Relaxed surfaces of InMgF5 (C2/c)

Miller indices refer to the conventional cell with roughly a = 8.8 Å, b = 6.4 Å, c = 7.4 Å, beta = 116.5°. A slab's termination, or an adsorbate's site, needn't be the most stable one. Unless it was free, the lattice is the bulk crystal's, which may come from another functional.

A (11-2) slab (30 F, 6 In and 6 Mg atoms), relaxed in r2SCAN:
42
Lattice="5.3779 0 0 0.7709 10.7699 0 0 0 23.2084" pbc="T T F"
F 4.067 1.438 7.173
F 1.8 4.061 7.248
F 1.921 9.441 7.903
Mg 2.949 2.704 8.21
F 4.613 9.459 8.164
F 1.429 1.473 8.262
F 2.017 6.664 8.308
In 5.21 0.218 8.351
F 4.453 3.995 8.354
Mg 3.25 8.149 8.446
In 0.734 5.107 8.663
F 4.691 6.726 9.046
F 3.955 1.551 9.738
F 2.021 3.715 9.715
F 3.202 8.318 10.356
F 1.078 10.594 10.395
F 5.728 5.248 10.851
In 4.45 6.889 11.419
F 0.658 8.127 11.408
F 2.958 5.543 11.458
Mg 1.752 4.005 11.604
Mg 2.138 9.39 11.604
In 4.432 1.122 11.789
F 0.547 2.468 11.75
F 3.617 10.653 11.801
F 3.154 2.763 12.357
F 3.198 8.186 12.814
F 1.074 10.462 12.853
F 1.484 4.295 13.493
F 4.928 6.46 13.47
F 4.191 1.285 14.163
In 2.77 2.904 14.545
Mg 1.025 10.632 14.762
F 1.487 1.347 14.9
F 4.429 4.016 14.854
F 2.075 6.538 14.946
In 3.672 7.793 14.858
Mg 0.555 5.307 14.999
F 5.04 9.322 15.045
F 2.354 9.34 15.305
F 1.704 3.949 15.961
F 4.815 6.572 16.035

A (11-2) slab with CO added as an adsorbate (1 C, 30 F, 6 In, 6 Mg and 1 O atoms), relaxed in r2SCAN with the first 26 atoms held:
44
Lattice="5.3779 0 0 0.7709 10.7699 0 0 0 23.2084" pbc="T T F"
F 4.067 1.438 5.923
F 1.8 4.061 5.998
F 1.921 9.441 6.653
F 4.613 9.459 6.914
F 1.429 1.473 7.012
Mg 2.949 2.704 6.96
In 5.21 0.218 7.101
F 4.453 3.995 7.104
F 2.017 6.664 7.058
Mg 3.25 8.149 7.196
In 0.734 5.107 7.413
F 4.691 6.726 7.796
F 3.955 1.551 8.488
F 2.021 3.715 8.465
F 3.202 8.318 9.106
F 1.078 10.594 9.145
F 5.728 5.248 9.601
F 2.958 5.543 10.208
In 4.45 6.889 10.169
F 0.658 8.127 10.158
Mg 1.752 4.005 10.354
Mg 2.138 9.39 10.354
In 4.432 1.122 10.539
F 0.547 2.468 10.5
F 3.617 10.653 10.551
F 3.154 2.763 11.107
F 3.181 8.165 11.557
F 1.084 10.469 11.614
F 1.483 4.301 12.243
F 4.915 6.434 12.222
F 4.205 1.3 12.895
In 2.775 2.907 13.277
Mg 1.02 10.633 13.549
F 1.531 1.332 13.614
F 4.429 4.008 13.639
In 3.659 7.768 13.594
F 2.063 6.519 13.718
F 5.058 9.257 13.702
Mg 0.547 5.297 13.751
F 2.372 9.326 14.092
F 1.696 3.925 14.712
F 4.803 6.559 14.795
C 5.147 0.413 15.841
O 4.945 0.626 16.923
